Relaxed point defects in ZrSc2Co (Pnma)

Each is one defect in a periodic cell, named by the atoms that it adds and removes. Nearby atoms may have rearranged, and its site needn't be the most stable one. Unless it was free, the lattice is the bulk crystal's, which may come from another functional.

One interstitial N atom (Co4NSc8Zr4), relaxed in r2SCAN with the lattice free:
17
Lattice="-0.0099 -0.0038 5.8179 6.2632 -0.0017 -0.0103 -0.0023 8.8306 -0.0058" pbc="T T T"
N 0.004 4.416 0
Co 3.732 6.736 0.176
Zr 0.294 2.304 0.696
Sc 1.951 4.984 1.017
Sc 1.993 8.295 1.018
Sc 5.17 4.965 1.826
Sc 5.136 8.305 1.86
Zr 3.377 2.227 2.226
Co 0.638 6.686 2.757
Co 5.624 2.14 3.051
Zr 2.885 6.599 3.581
Sc 1.126 0.521 3.947
Sc 1.092 3.861 3.981
Sc 4.269 0.531 4.789
Sc 4.311 3.842 4.79
Zr 5.968 6.522 5.111
Co 2.53 2.09 5.632
